Relaxed surfaces of Rh7In3 (C2/m)

Miller indices refer to the conventional cell with roughly a = 14.3 Å, b = 4.1 Å, c = 5.6 Å, beta = 105.0°. A slab's termination, or an adsorbate's site, needn't be the most stable one. Unless it was free, the lattice is the bulk crystal's, which may come from another functional.

A (11-2) slab with In13Rh5 beyond the crystal's formula (40 In and 68 Rh atoms), relaxed in r2SCAN:
108
Lattice="7.387 0 0 -0.2157 18.273 0 0 0 28.1879" pbc="T T F"
In 2.598 12.951 7.225
In 2.927 7.715 7.42
In 6.526 16.847 7.428
In 4.541 1.299 7.495
In 0.688 10.332 7.46
In 3.324 16.447 9.272
In 7.152 7.308 9.368
In 0.374 1.864 9.489
In 4.807 5.366 9.461
Rh 1.887 9.054 9.514
In 3.993 10.878 9.472
Rh 1.359 11.911 9.487
Rh 3.617 13.698 9.547
In 0.898 14.577 9.485
Rh 5.473 18.206 9.528
Rh 2.973 0.863 9.604
Rh 5.121 2.725 9.628
Rh 2.254 6.262 9.632
Rh 4.458 8.083 9.592
Rh 6.572 9.986 9.608
Rh 5.777 15.42 9.612
Rh 0.655 17.331 9.595
Rh 2.608 3.603 9.72
Rh 6.13 12.714 9.691
In 0.853 10.416 11.732
Rh 2.961 12.225 11.749
Rh 7.143 0.364 11.839
In 4.613 1.249 11.785
Rh 1.895 2.182 11.845
Rh 6.737 3.086 11.794
Rh 4.162 4.019 11.832
In 1.441 4.902 11.818
Rh 6.259 5.865 11.783
Rh 1.105 7.659 11.807
Rh 3.351 9.489 11.838
Rh 5.498 11.309 11.82
Rh 0.363 13.133 11.794
Rh 2.473 14.992 11.765
Rh 4.7 16.793 11.783
Rh 3.686 6.691 11.862
In 5.839 8.547 11.899
In 5.093 14.048 11.876
Rh -0.106 15.837 11.857
In 2.036 17.674 11.893
In 5.74 4.398 14.043
Rh 0.475 6.24 14.049
In 1.949 13.527 14.003
Rh 4.059 15.387 14.041
Rh 1.23 0.696 14.147
Rh 6.04 1.644 14.089
Rh 0.855 3.488 14.105
Rh 3.029 5.308 14.095
Rh 5.254 7.087 14.099
In 2.645 8.041 14.094
Rh 0.035 8.995 14.089
Rh 4.814 9.843 14.139
Rh 2.261 10.775 14.093
In 6.936 11.685 14.145
Rh 4.435 12.595 14.083
Rh 6.636 14.439 14.099
Rh 1.464 16.227 14.098
In 6.23 17.178 14.094
Rh 3.61 18.129 14.09
In 3.34 2.556 14.185
Rh 5.395 0.246 16.331
In 0.196 2.034 16.312
Rh 1.938 6.593 16.35
In 6.837 7.536 16.289
Rh 1.603 9.392 16.326
Rh 3.395 13.9 16.343
Rh 5.533 15.719 16.349
In 3.038 16.682 16.295
Rh 2.816 1.09 16.423
Rh 4.927 2.95 16.394
Rh 2.329 3.858 16.439
Rh 7.178 4.773 16.368
Rh 4.184 8.423 16.381
Rh 6.418 10.218 16.405
In 3.849 11.181 16.37
Rh 1.127 12.063 16.356
Rh 5.94 12.996 16.394
In 0.677 14.833 16.403
Rh 0.374 17.563 16.405
In 4.436 5.666 16.456
Rh 6.546 3.368 18.497
Rh 2.682 12.479 18.468
Rh 6.9 0.663 18.576
Rh 1.673 2.385 18.641
Rh 6.104 6.097 18.58
Rh 0.832 8 18.596
Rh 3.036 9.82 18.556
Rh 0.169 13.358 18.56
Rh 2.316 15.22 18.584
Rh 4.419 17.025 18.593
In 4.392 1.506 18.703
Rh 3.931 4.171 18.701
In 1.296 5.204 18.716
Rh 3.402 7.029 18.674
In 0.482 10.717 18.727
In 4.915 14.218 18.699
Rh 6.988 16.149 18.66
In 5.525 8.775 18.82
In 1.75 17.908 18.916
In 4.601 5.75 20.728
In 0.748 14.783 20.693
In 2.363 8.368 20.768
In 5.935 17.509 20.76
In 2.691 3.131 20.963

A (11-2) slab with In8Rh2 beyond the crystal's formula (20 In and 30 Rh atoms), relaxed in r2SCAN:
50
Lattice="7.387 0 0 3.5856 9.1365 0 0 0 30.3355" pbc="T T F"
In 7.268 6.834 9.382
Rh 4.927 7.983 9.523
In 9.805 8.012 9.548
In 0.703 1.552 9.609
In 4.566 5.293 9.595
In 4.669 1.337 11.488
Rh 6.814 3.088 11.668
In 8.906 4.892 11.668
Rh 6.271 5.836 11.679
Rh 7.105 0.298 11.783
Rh 4.142 3.955 11.828
Rh 3.659 6.661 11.792
Rh 8.449 7.672 11.789
Rh 1.98 2.17 11.852
In 5.852 8.574 11.876
Rh 6.049 1.654 13.965
Rh 8.262 3.497 14.034
In 5.763 4.406 13.95
Rh 7.879 6.218 13.984
Rh 7.427 9.017 14.017
Rh 1.211 0.703 14.119
In 3.378 2.545 14.139
Rh 3.009 5.303 14.051
Rh 5.239 7.081 14.055
In 10.039 8.033 14.052
Rh 5.404 0.259 16.217
In 6.822 7.554 16.196
Rh 2.773 1.081 16.319
In 7.548 2.066 16.284
Rh 4.961 3.018 16.281
Rh 7.191 4.796 16.284
Rh 9.325 6.601 16.301
Rh 2.321 3.88 16.352
In 4.437 5.692 16.385
Rh 4.151 8.445 16.371
In 4.348 1.524 18.46
Rh 1.751 2.427 18.546
Rh 6.541 3.437 18.544
Rh 6.058 6.143 18.507
Rh 8.22 7.928 18.484
Rh 6.897 0.664 18.552
Rh 3.929 4.263 18.657
In 8.681 5.206 18.667
Rh 3.386 7.01 18.668
In 5.531 8.761 18.848
In 5.634 4.805 20.741
In 9.497 8.547 20.726
Rh 5.273 2.115 20.812
In 7.782 2.087 20.788
In 2.932 3.265 20.953

A (11-2) slab (12 In and 28 Rh atoms), relaxed in r2SCAN:
40
Lattice="7.387 0 0 3.5856 9.1365 0 0 0 21.3327" pbc="T T F"
In 6.015 4.197 6.999
In 3.602 2.241 7.075
In 10.263 7.795 7.062
Rh 3.262 5.018 7.341
Rh 8.164 5.966 7.341
Rh 7.609 8.681 7.32
Rh 1.428 0.446 7.414
Rh 6.286 1.42 7.36
Rh 8.494 3.191 7.417
Rh 5.508 6.893 7.383
Rh 3.073 0.842 9.47
Rh 5.167 2.701 9.473
Rh 7.363 4.475 9.517
Rh 9.651 6.378 9.518
In 7.114 7.216 9.536
Rh 4.354 8.141 9.515
Rh 9.232 9.048 9.465
In 7.798 1.743 9.636
Rh 2.626 3.519 9.552
In 4.73 5.376 9.615
In 4.618 1.249 11.717
In 8.937 4.882 11.696
Rh 7.084 0.247 11.815
Rh 1.986 2.151 11.816
Rh 6.722 3.106 11.781
Rh 8.58 7.621 11.818
In 5.819 8.546 11.797
Rh 4.182 3.924 11.859
Rh 6.275 5.784 11.862
Rh 3.701 6.714 11.868
Rh 8.241 3.435 13.916
Rh 7.92 6.179 13.918
Rh 7.425 8.869 13.95
Rh 1.184 0.66 13.992
Rh 6.087 1.608 13.991
Rh 3.062 5.205 13.973
Rh 5.325 7.081 14.012
In 3.334 2.428 14.334
In 5.746 4.384 14.257
In 10.058 7.967 14.27

A (11-2) slab with O added as an adsorbate (12 In, 1 O and 28 Rh atoms), relaxed in r2SCAN with the first 20 atoms held:
41
Lattice="7.387 0 0 3.5856 9.1365 0 0 0 21.3327" pbc="T T F"
In 6.015 4.197 5.749
In 3.602 2.241 5.825
In 10.263 7.795 5.812
Rh 6.286 1.42 6.11
Rh 3.262 5.018 6.091
Rh 8.164 5.966 6.091
Rh 5.508 6.893 6.133
Rh 7.609 8.681 6.07
Rh 1.428 0.446 6.164
Rh 8.494 3.191 6.167
Rh 3.073 0.842 8.22
Rh 5.167 2.701 8.223
Rh 9.232 9.048 8.215
Rh 2.626 3.519 8.302
Rh 7.363 4.475 8.267
Rh 9.651 6.378 8.268
In 7.114 7.216 8.286
Rh 4.354 8.141 8.265
In 7.798 1.743 8.386
In 4.73 5.376 8.365
In 8.946 4.87 10.448
In 4.619 1.245 10.456
Rh 6.732 3.092 10.528
Rh 7.094 0.253 10.562
Rh 1.99 2.134 10.563
Rh 4.187 3.928 10.592
Rh 6.282 5.794 10.626
Rh 3.697 6.714 10.576
Rh 8.518 7.613 10.577
In 5.813 8.539 10.57
Rh 6.041 1.617 12.745
Rh 8.241 3.407 12.67
Rh 3.082 5.237 12.712
Rh 7.91 6.114 12.67
Rh 1.183 0.704 12.845
Rh 5.246 7.059 12.837
Rh 7.429 8.913 12.811
In 3.37 2.522 13.042
In 5.755 4.374 13.011
In 9.987 7.972 12.961
O 5.845 8.585 13.892

A (11-2) slab with O added as an adsorbate (12 In, 1 O and 28 Rh atoms), relaxed in r2SCAN with the first 20 atoms held:
41
Lattice="7.387 0 0 3.5856 9.1365 0 0 0 21.3327" pbc="T T F"
In 6.015 4.197 5.749
In 3.602 2.241 5.825
In 10.263 7.795 5.812
Rh 6.286 1.42 6.11
Rh 3.262 5.018 6.091
Rh 8.164 5.966 6.091
Rh 5.508 6.893 6.133
Rh 7.609 8.681 6.07
Rh 1.428 0.446 6.164
Rh 8.494 3.191 6.167
Rh 3.073 0.842 8.22
Rh 5.167 2.701 8.223
Rh 9.232 9.048 8.215
Rh 2.626 3.519 8.302
Rh 7.363 4.475 8.267
Rh 9.651 6.378 8.268
In 7.114 7.216 8.286
Rh 4.354 8.141 8.265
In 7.798 1.743 8.386
In 4.73 5.376 8.365
In 4.614 1.248 10.453
Rh 6.723 3.088 10.518
In 8.935 4.887 10.452
Rh 7.095 0.26 10.556
Rh 1.989 2.144 10.574
Rh 4.166 3.934 10.583
Rh 6.316 5.793 10.568
Rh 3.715 6.704 10.6
Rh 8.571 7.609 10.559
In 5.821 8.529 10.617
Rh 6.015 1.587 12.734
Rh 8.249 3.474 12.66
Rh 3.069 5.222 12.711
Rh 1.159 0.767 12.763
Rh 7.899 6.193 12.83
Rh 7.474 8.899 12.832
In 5.718 4.326 12.915
Rh 5.327 7.036 12.853
In 10.132 7.976 12.965
In 3.321 2.447 13.114
O 6.867 7.438 13.982

A (11-2) slab with OH added as an adsorbate (1 H, 12 In, 1 O and 28 Rh atoms), relaxed in r2SCAN with the first 20 atoms held:
42
Lattice="7.387 0 0 3.5856 9.1365 0 0 0 21.3327" pbc="T T F"
In 6.015 4.197 5.749
In 3.602 2.241 5.825
In 10.263 7.795 5.812
Rh 6.286 1.42 6.11
Rh 3.262 5.018 6.091
Rh 8.164 5.966 6.091
Rh 5.508 6.893 6.133
Rh 7.609 8.681 6.07
Rh 1.428 0.446 6.164
Rh 8.494 3.191 6.167
Rh 3.073 0.842 8.22
Rh 5.167 2.701 8.223
Rh 9.232 9.048 8.215
Rh 2.626 3.519 8.302
Rh 7.363 4.475 8.267
Rh 9.651 6.378 8.268
In 7.114 7.216 8.286
Rh 4.354 8.141 8.265
In 7.798 1.743 8.386
In 4.73 5.376 8.365
In 8.945 4.884 10.438
In 4.608 1.238 10.466
Rh 6.726 3.092 10.528
Rh 7.098 0.25 10.555
Rh 1.976 2.143 10.554
Rh 4.187 3.921 10.591
Rh 6.274 5.78 10.618
Rh 3.721 6.703 10.616
Rh 8.561 7.638 10.57
In 5.836 8.524 10.606
Rh 1.199 0.698 12.744
Rh 6.057 1.586 12.719
Rh 8.255 3.429 12.651
Rh 3.096 5.206 12.713
Rh 7.945 6.126 12.656
Rh 5.334 7.077 12.855
Rh 7.478 8.868 12.857
In 5.758 4.362 12.995
In 10.085 7.958 12.979
In 3.347 2.45 13.071
O 6.333 8.061 14.392
H 6.887 7.441 14.885

A (11-2) slab with OH added as an adsorbate (1 H, 12 In, 1 O and 28 Rh atoms), relaxed in r2SCAN with the first 20 atoms held:
42
Lattice="7.387 0 0 3.5856 9.1365 0 0 0 21.3327" pbc="T T F"
In 6.015 4.197 5.749
In 3.602 2.241 5.825
In 10.263 7.795 5.812
Rh 6.286 1.42 6.11
Rh 3.262 5.018 6.091
Rh 8.164 5.966 6.091
Rh 5.508 6.893 6.133
Rh 7.609 8.681 6.07
Rh 1.428 0.446 6.164
Rh 8.494 3.191 6.167
Rh 3.073 0.842 8.22
Rh 5.167 2.701 8.223
Rh 9.232 9.048 8.215
Rh 2.626 3.519 8.302
Rh 7.363 4.475 8.267
Rh 9.651 6.378 8.268
In 7.114 7.216 8.286
Rh 4.354 8.141 8.265
In 7.798 1.743 8.386
In 4.73 5.376 8.365
In 4.634 1.24 10.463
Rh 6.753 3.102 10.55
In 8.948 4.872 10.461
In 5.819 8.544 10.538
Rh 7.089 0.247 10.56
Rh 2.003 2.148 10.582
Rh 6.275 5.786 10.604
Rh 3.693 6.707 10.634
Rh 8.574 7.608 10.565
Rh 4.182 3.913 10.65
Rh 1.179 0.637 12.742
Rh 6.115 1.656 12.745
Rh 8.239 3.455 12.698
Rh 7.883 6.194 12.668
Rh 7.397 8.794 12.707
Rh 3.03 5.341 12.764
Rh 5.276 7.083 12.757
In 5.74 4.392 12.989
In 10.023 8.029 13.033
In 3.401 2.275 13.112
O 2.356 3.899 14.262
H 2.049 4.141 15.14

A (11-2) slab (12 In and 28 Rh atoms), relaxed in HSE06+D4 with the first 20 atoms held:
40
Lattice="7.387 0 0 3.5856 9.1365 0 0 0 21.3327" pbc="T T F"
In 6.015 4.197 5.749
In 3.602 2.241 5.825
In 10.263 7.795 5.812
Rh 6.286 1.42 6.11
Rh 3.262 5.018 6.091
Rh 8.164 5.966 6.091
Rh 5.508 6.893 6.133
Rh 7.609 8.681 6.07
Rh 1.428 0.446 6.164
Rh 8.494 3.191 6.167
Rh 3.073 0.842 8.22
Rh 5.167 2.701 8.223
Rh 9.232 9.048 8.215
Rh 2.626 3.519 8.302
Rh 7.363 4.475 8.267
Rh 9.651 6.378 8.268
In 7.114 7.216 8.286
Rh 4.354 8.141 8.265
In 7.798 1.743 8.386
In 4.73 5.376 8.365
In 4.612 1.253 10.417
In 8.932 4.906 10.41
Rh 7.076 0.273 10.507
Rh 1.977 2.167 10.501
Rh 6.699 3.129 10.467
Rh 6.272 5.808 10.546
Rh 8.579 7.643 10.514
In 5.807 8.569 10.502
Rh 4.178 3.921 10.553
Rh 3.705 6.733 10.555
Rh 8.21 3.458 12.578
Rh 3.049 5.237 12.644
Rh 7.897 6.213 12.589
Rh 7.428 8.912 12.615
Rh 1.17 0.682 12.661
Rh 6.076 1.612 12.67
Rh 5.316 7.096 12.681
In 3.303 2.476 12.93
In 5.733 4.41 12.865
In 10.054 7.987 12.878

A (11-2) slab with O added as an adsorbate (12 In, 1 O and 28 Rh atoms), relaxed in HSE06+D4 with the first 20 atoms held:
41
Lattice="7.387 0 0 3.5856 9.1365 0 0 0 21.3327" pbc="T T F"
In 6.015 4.197 5.749
In 3.602 2.241 5.825
In 10.263 7.795 5.812
Rh 6.286 1.42 6.11
Rh 3.262 5.018 6.091
Rh 8.164 5.966 6.091
Rh 5.508 6.893 6.133
Rh 7.609 8.681 6.07
Rh 1.428 0.446 6.164
Rh 8.494 3.191 6.167
Rh 3.073 0.842 8.22
Rh 5.167 2.701 8.223
Rh 9.232 9.048 8.215
Rh 2.626 3.519 8.302
Rh 7.363 4.475 8.267
Rh 9.651 6.378 8.268
In 7.114 7.216 8.286
Rh 4.354 8.141 8.265
In 7.798 1.743 8.386
In 4.73 5.376 8.365
In 4.619 1.252 10.399
In 8.943 4.869 10.402
Rh 7.082 0.255 10.509
Rh 1.995 2.15 10.506
Rh 6.716 3.099 10.465
Rh 4.171 3.923 10.532
Rh 3.697 6.719 10.527
Rh 8.529 7.618 10.528
In 5.8 8.564 10.507
Rh 6.302 5.829 10.56
Rh 8.229 3.413 12.597
Rh 3.08 5.257 12.628
Rh 7.926 6.119 12.587
Rh 6.011 1.627 12.667
Rh 7.456 8.896 12.702
Rh 1.194 0.698 12.774
In 5.757 4.376 12.847
Rh 5.252 7.069 12.762
In 10.004 7.986 12.845
In 3.361 2.536 12.897
O 5.88 8.596 13.723

A (11-2) slab with OH added as an adsorbate (1 H, 12 In, 1 O and 28 Rh atoms), relaxed in HSE06+D4 with the first 20 atoms held:
42
Lattice="7.387 0 0 3.5856 9.1365 0 0 0 21.3327" pbc="T T F"
In 6.015 4.197 5.749
In 3.602 2.241 5.825
In 10.263 7.795 5.812
Rh 6.286 1.42 6.11
Rh 3.262 5.018 6.091
Rh 8.164 5.966 6.091
Rh 5.508 6.893 6.133
Rh 7.609 8.681 6.07
Rh 1.428 0.446 6.164
Rh 8.494 3.191 6.167
Rh 3.073 0.842 8.22
Rh 5.167 2.701 8.223
Rh 9.232 9.048 8.215
Rh 2.626 3.519 8.302
Rh 7.363 4.475 8.267
Rh 9.651 6.378 8.268
In 7.114 7.216 8.286
Rh 4.354 8.141 8.265
In 7.798 1.743 8.386
In 4.73 5.376 8.365
In 4.612 1.25 10.406
In 8.952 4.899 10.399
Rh 7.091 0.268 10.504
Rh 1.974 2.164 10.496
Rh 6.712 3.112 10.467
Rh 4.179 3.919 10.538
Rh 8.564 7.659 10.522
In 5.826 8.555 10.536
Rh 6.284 5.806 10.553
Rh 3.74 6.712 10.558
Rh 8.233 3.441 12.574
Rh 3.087 5.222 12.645
Rh 7.928 6.142 12.571
Rh 1.221 0.712 12.662
Rh 6.038 1.576 12.652
Rh 5.34 7.099 12.756
In 10.102 7.966 12.846
Rh 7.494 8.877 12.774
In 3.33 2.479 12.92
In 5.747 4.374 12.85
O 6.372 8.059 14.238
H 6.912 7.454 14.756

A (11-2) slab (12 In and 28 Rh atoms), relaxed in RPBE:
40
Lattice="7.5115 0 0 3.6384 9.2895 0 0 0 21.4541" pbc="T T F"
In 6.115 4.279 6.962
In 10.428 7.929 7.048
In 3.655 2.278 7.067
Rh 3.308 5.1 7.344
Rh 7.729 8.828 7.332
Rh 1.454 0.453 7.429
Rh 6.387 1.449 7.375
Rh 8.63 3.248 7.429
Rh 8.298 6.063 7.352
Rh 5.596 7.018 7.388
Rh 3.13 0.857 9.515
Rh 5.253 2.733 9.526
Rh 9.382 9.195 9.511
Rh 2.672 3.571 9.592
Rh 7.479 4.54 9.557
In 4.806 5.458 9.648
Rh 9.812 6.484 9.558
In 7.232 7.332 9.577
Rh 4.417 8.273 9.56
In 7.932 1.766 9.686
In 4.699 1.261 11.806
In 9.084 4.952 11.768
Rh 7.204 0.234 11.897
Rh 2.026 2.179 11.897
Rh 6.833 3.147 11.862
Rh 4.251 3.985 11.928
Rh 6.374 5.862 11.939
Rh 3.761 6.813 11.943
Rh 8.725 7.735 11.894
In 5.911 8.677 11.877
Rh 8.386 3.47 14.026
Rh 8.051 6.266 14.025
Rh 1.206 0.656 14.102
Rh 6.196 1.619 14.11
Rh 3.118 5.27 14.08
Rh 5.414 7.18 14.123
Rh 7.546 8.99 14.066
In 5.849 4.441 14.387
In 10.226 8.079 14.406
In 3.389 2.44 14.492

A (11-2) slab with O added as an adsorbate (12 In, 1 O and 28 Rh atoms), relaxed in RPBE with the first 20 atoms held:
41
Lattice="7.5115 0 0 3.6384 9.2895 0 0 0 21.4541" pbc="T T F"
In 6.115 4.279 5.712
In 3.655 2.278 5.817
In 10.428 7.929 5.798
Rh 6.387 1.449 6.125
Rh 3.308 5.1 6.094
Rh 8.298 6.063 6.102
Rh 5.596 7.018 6.138
Rh 7.729 8.828 6.082
Rh 1.454 0.453 6.179
Rh 8.63 3.248 6.179
Rh 3.13 0.857 8.265
Rh 5.253 2.733 8.276
Rh 2.672 3.571 8.342
Rh 7.479 4.54 8.307
Rh 9.812 6.484 8.308
In 7.232 7.332 8.327
Rh 4.417 8.273 8.31
Rh 9.382 9.195 8.261
In 7.932 1.766 8.436
In 4.806 5.458 8.398
In 4.701 1.253 10.546
In 9.096 4.937 10.521
Rh 7.22 0.242 10.646
Rh 2.029 2.156 10.644
Rh 6.842 3.134 10.609
Rh 4.257 3.987 10.663
Rh 6.382 5.874 10.704
Rh 3.757 6.815 10.652
Rh 8.659 7.727 10.654
In 5.908 8.666 10.651
Rh 8.385 3.434 12.778
Rh 3.146 5.302 12.823
Rh 8.048 6.194 12.776
Rh 6.158 1.626 12.864
Rh 7.539 9.034 12.935
Rh 1.211 0.69 12.964
Rh 5.338 7.162 12.95
In 5.862 4.431 13.142
In 10.149 8.082 13.09
In 3.432 2.539 13.192
O 5.932 8.7 14.034

A (11-2) slab with O added as an adsorbate (12 In, 1 O and 28 Rh atoms), relaxed in RPBE with the first 20 atoms held:
41
Lattice="7.5115 0 0 3.6384 9.2895 0 0 0 21.4541" pbc="T T F"
In 6.115 4.279 5.712
In 3.655 2.278 5.817
In 10.428 7.929 5.798
Rh 6.387 1.449 6.125
Rh 3.308 5.1 6.094
Rh 8.298 6.063 6.102
Rh 5.596 7.018 6.138
Rh 7.729 8.828 6.082
Rh 1.454 0.453 6.179
Rh 8.63 3.248 6.179
Rh 3.13 0.857 8.265
Rh 5.253 2.733 8.276
Rh 2.672 3.571 8.342
Rh 7.479 4.54 8.307
Rh 9.812 6.484 8.308
In 7.232 7.332 8.327
Rh 4.417 8.273 8.31
Rh 9.382 9.195 8.261
In 7.932 1.766 8.436
In 4.806 5.458 8.398
In 4.692 1.255 10.542
In 9.081 4.958 10.524
Rh 7.213 0.245 10.636
Rh 6.834 3.129 10.601
Rh 4.236 3.99 10.649
Rh 6.415 5.868 10.648
Rh 8.715 7.723 10.636
Rh 2.023 2.171 10.652
Rh 3.777 6.796 10.68
In 5.912 8.657 10.705
Rh 8.39 3.519 12.77
Rh 3.12 5.282 12.818
Rh 1.171 0.773 12.868
Rh 6.121 1.59 12.855
Rh 8.027 6.284 12.939
In 5.812 4.376 13.045
Rh 5.427 7.132 12.966
Rh 7.607 9.012 12.963
In 10.311 8.082 13.099
In 3.372 2.455 13.262
O 6.984 7.534 14.126

A (11-2) slab with CO added as an adsorbate (1 C, 12 In, 1 O and 28 Rh atoms), relaxed in RPBE with the first 20 atoms held:
42
Lattice="7.5115 0 0 3.6384 9.2895 0 0 0 21.4541" pbc="T T F"
In 6.115 4.279 5.712
In 3.655 2.278 5.817
In 10.428 7.929 5.798
Rh 6.387 1.449 6.125
Rh 3.308 5.1 6.094
Rh 8.298 6.063 6.102
Rh 5.596 7.018 6.138
Rh 7.729 8.828 6.082
Rh 1.454 0.453 6.179
Rh 8.63 3.248 6.179
Rh 3.13 0.857 8.265
Rh 5.253 2.733 8.276
Rh 2.672 3.571 8.342
Rh 7.479 4.54 8.307
Rh 9.812 6.484 8.308
In 7.232 7.332 8.327
Rh 4.417 8.273 8.31
Rh 9.382 9.195 8.261
In 7.932 1.766 8.436
In 4.806 5.458 8.398
In 4.707 1.26 10.539
In 9.081 4.947 10.522
Rh 6.842 3.138 10.622
Rh 8.741 7.735 10.624
In 5.914 8.68 10.616
Rh 7.219 0.257 10.664
Rh 2.015 2.176 10.656
Rh 4.241 3.981 10.665
Rh 6.381 5.867 10.667
Rh 3.771 6.812 10.678
Rh 3.105 5.289 12.82
Rh 8.043 6.29 12.755
Rh 7.562 9.016 12.792
Rh 8.37 3.484 12.898
Rh 5.427 7.205 12.862
Rh 1.272 0.653 12.96
Rh 6.156 1.617 12.969
In 5.825 4.491 13.101
In 10.237 8.077 13.129
In 3.429 2.484 13.196
C 7.787 1.976 14.198
O 7.783 1.997 15.404

A (11-2) slab with CO added as an adsorbate (1 C, 12 In, 1 O and 28 Rh atoms), relaxed in RPBE with the first 20 atoms held:
42
Lattice="7.5115 0 0 3.6384 9.2895 0 0 0 21.4541" pbc="T T F"
In 6.115 4.279 5.712
In 3.655 2.278 5.817
In 10.428 7.929 5.798
Rh 6.387 1.449 6.125
Rh 3.308 5.1 6.094
Rh 8.298 6.063 6.102
Rh 5.596 7.018 6.138
Rh 7.729 8.828 6.082
Rh 1.454 0.453 6.179
Rh 8.63 3.248 6.179
Rh 3.13 0.857 8.265
Rh 5.253 2.733 8.276
Rh 2.672 3.571 8.342
Rh 7.479 4.54 8.307
Rh 9.812 6.484 8.308
In 7.232 7.332 8.327
Rh 4.417 8.273 8.31
Rh 9.382 9.195 8.261
In 7.932 1.766 8.436
In 4.806 5.458 8.398
Rh 7.216 0.254 10.64
In 4.705 1.257 10.551
Rh 6.831 3.14 10.601
In 9.075 4.955 10.574
Rh 8.73 7.734 10.63
In 5.918 8.676 10.612
Rh 2.037 2.181 10.65
Rh 4.231 3.976 10.656
Rh 6.37 5.866 10.656
Rh 3.763 6.826 10.674
Rh 1.219 0.655 12.836
Rh 5.386 7.174 12.84
Rh 7.529 8.972 12.8
Rh 6.201 1.61 12.854
Rh 8.396 3.428 12.884
Rh 3.139 5.271 12.916
Rh 7.998 6.291 12.88
In 5.837 4.417 13.064
In 10.218 8.101 13.126
In 3.421 2.398 13.241
C 8.981 4.977 14.14
O 8.993 4.969 15.345

A (11-2) slab with CO added as an adsorbate (1 C, 12 In, 1 O and 28 Rh atoms), relaxed in RPBE with the first 20 atoms held:
42
Lattice="7.5115 0 0 3.6384 9.2895 0 0 0 21.4541" pbc="T T F"
In 6.115 4.279 5.712
In 3.655 2.278 5.817
In 10.428 7.929 5.798
Rh 6.387 1.449 6.125
Rh 3.308 5.1 6.094
Rh 8.298 6.063 6.102
Rh 5.596 7.018 6.138
Rh 7.729 8.828 6.082
Rh 1.454 0.453 6.179
Rh 8.63 3.248 6.179
Rh 3.13 0.857 8.265
Rh 5.253 2.733 8.276
Rh 2.672 3.571 8.342
Rh 7.479 4.54 8.307
Rh 9.812 6.484 8.308
In 7.232 7.332 8.327
Rh 4.417 8.273 8.31
Rh 9.382 9.195 8.261
In 7.932 1.766 8.436
In 4.806 5.458 8.398
In 9.074 4.949 10.516
Rh 7.213 0.222 10.646
In 4.698 1.256 10.55
Rh 2.024 2.168 10.644
Rh 6.832 3.144 10.605
Rh 8.714 7.727 10.638
Rh 4.246 3.998 10.666
Rh 6.369 5.872 10.68
Rh 3.766 6.784 10.696
In 5.904 8.643 10.685
Rh 6.194 1.634 12.848
Rh 8.381 3.488 12.765
Rh 3.08 5.249 12.831
Rh 8.069 6.288 12.788
Rh 7.599 9.03 12.832
Rh 1.22 0.731 12.87
In 5.842 4.453 13.094
Rh 5.421 7.204 13.105
In 10.245 8.088 13.12
In 3.401 2.462 13.247
C 5.673 7.581 14.896
O 5.834 7.781 16.031

A (11-2) slab with H added as an adsorbate (1 H, 12 In and 28 Rh atoms), relaxed in r2SCAN with the first 20 atoms held:
41
Lattice="7.387 0 0 3.5856 9.1365 0 0 0 21.3327" pbc="T T F"
In 6.015 4.197 5.749
In 3.602 2.241 5.825
In 10.263 7.795 5.812
Rh 6.286 1.42 6.11
Rh 3.262 5.018 6.091
Rh 8.164 5.966 6.091
Rh 5.508 6.893 6.133
Rh 7.609 8.681 6.07
Rh 1.428 0.446 6.164
Rh 8.494 3.191 6.167
Rh 3.073 0.842 8.22
Rh 5.167 2.701 8.223
Rh 9.232 9.048 8.215
Rh 2.626 3.519 8.302
Rh 7.363 4.475 8.267
Rh 9.651 6.378 8.268
In 7.114 7.216 8.286
Rh 4.354 8.141 8.265
In 7.798 1.743 8.386
In 4.73 5.376 8.365
In 8.939 4.882 10.444
In 4.619 1.25 10.458
Rh 6.73 3.095 10.54
In 5.824 8.544 10.537
Rh 7.092 0.259 10.575
Rh 1.978 2.151 10.569
Rh 4.176 3.921 10.602
Rh 6.281 5.779 10.607
Rh 3.71 6.715 10.609
Rh 8.591 7.623 10.561
Rh 8.258 3.475 12.709
Rh 3.074 5.222 12.713
Rh 7.927 6.192 12.656
Rh 7.441 8.87 12.689
Rh 1.244 0.608 12.781
Rh 6.008 1.576 12.79
Rh 5.349 7.063 12.75
In 5.746 4.372 12.996
In 10.081 7.966 13.015
In 3.334 2.441 13.073
H 7.647 1.976 13.48

A (11-2) slab with H added as an adsorbate (1 H, 12 In and 28 Rh atoms), relaxed in r2SCAN with the first 20 atoms held:
41
Lattice="7.387 0 0 3.5856 9.1365 0 0 0 21.3327" pbc="T T F"
In 6.015 4.197 5.749
In 3.602 2.241 5.825
In 10.263 7.795 5.812
Rh 6.286 1.42 6.11
Rh 3.262 5.018 6.091
Rh 8.164 5.966 6.091
Rh 5.508 6.893 6.133
Rh 7.609 8.681 6.07
Rh 1.428 0.446 6.164
Rh 8.494 3.191 6.167
Rh 3.073 0.842 8.22
Rh 5.167 2.701 8.223
Rh 9.232 9.048 8.215
Rh 2.626 3.519 8.302
Rh 7.363 4.475 8.267
Rh 9.651 6.378 8.268
In 7.114 7.216 8.286
Rh 4.354 8.141 8.265
In 7.798 1.743 8.386
In 4.73 5.376 8.365
In 4.615 1.249 10.463
Rh 6.719 3.093 10.524
In 8.932 4.883 10.485
In 5.821 8.545 10.536
Rh 7.084 0.252 10.561
Rh 1.991 2.15 10.565
Rh 4.18 3.923 10.595
Rh 6.273 5.784 10.6
Rh 3.703 6.72 10.603
Rh 8.578 7.623 10.559
Rh 1.182 0.656 12.729
Rh 6.073 1.59 12.739
Rh 8.234 3.377 12.709
Rh 7.876 6.226 12.715
Rh 5.307 7.075 12.739
Rh 7.408 8.881 12.688
Rh 3.116 5.218 12.762
In 5.763 4.372 12.986
In 10.043 7.969 13.009
In 3.341 2.432 13.089
H 8.854 4.892 13.47
